Relaxed crystal structures

InGa3P4 (P-43m), relaxed in r2SCAN+rVV10:
{"group": "P-43m", "cell": {"a": 5.549}, "sites": [["In", "1a", 0, 0, 0], ["Ga", "3c", 0, 0.5, 0.5], ["P", "4e", 0.2603, 0.2603, 0.2603]]}
